Relaxed crystal structures

As4Te3 (R-3m), relaxed in r2SCAN+rVV10:
{"group": "R-3m", "cell": {"a": 3.988, "c": 39.202}, "sites": [["As", "6c", 0, 0, 0.151], ["As", "6c", 0, 0, 0.2855], ["Te", "3a", 0, 0, 0], ["Te", "6c", 0, 0, 0.4223]]}

As4Te3 (R-3m), relaxed in r2SCAN+rVV10:
{"group": "R-3m", "cell": {"a": 3.917, "c": 42.768}, "sites": [["As", "6c", 0, 0, 0.1518], ["As", "6c", 0, 0, 0.3778], ["Te", "3a", 0, 0, 0], ["Te", "6c", 0, 0, 0.7494]]}

Ge3As2Te2 (R-3m), relaxed in r2SCAN+rVV10:
{"group": "R-3m", "cell": {"a": 3.978, "c": 39.682}, "sites": [["Ge", "3a", 0, 0, 0], ["Te", "6c", 0, 0, 0.377], ["Ge", "6c", 0, 0, 0.4433], ["As", "6c", 0, 0, 0.8027]]}

As4Te3 (R-3m), relaxed in r2SCAN+rVV10:
{"group": "R-3m", "cell": {"a": 4.035, "c": 36.35}, "sites": [["Te", "3a", 0, 0, 0], ["As", "6c", 0, 0, 0.716], ["As", "6c", 0, 0, 0.4214], ["Te", "6c", 0, 0, 0.1372]]}

As4Te3 (R-3m), relaxed in r2SCAN+rVV10:
{"group": "R-3m", "cell": {"a": 3.958, "c": 39.617}, "sites": [["Te", "3a", 0, 0, 0], ["Te", "6c", 0, 0, 0.7164], ["As", "6c", 0, 0, 0.4431], ["As", "6c", 0, 0, 0.1408]]}

As4Te3 (R-3m), relaxed in r2SCAN+rVV10:
{"group": "R-3m", "cell": {"a": 3.927, "c": 41.717}, "sites": [["Te", "3a", 0, 0, 0], ["As", "6c", 0, 0, 0.7122], ["Te", "6c", 0, 0, 0.4181], ["As", "6c", 0, 0, 0.8182]]}

GeAs2Te4 (R-3m), relaxed in r2SCAN+rVV10:
{"group": "R-3m", "cell": {"a": 4.078, "c": 40.778}, "sites": [["Ge", "3a", 0, 0, 0], ["Te", "6c", 0, 0, 0.3763], ["As", "6c", 0, 0, 0.7552], ["Te", "6c", 0, 0, 0.1268]]}
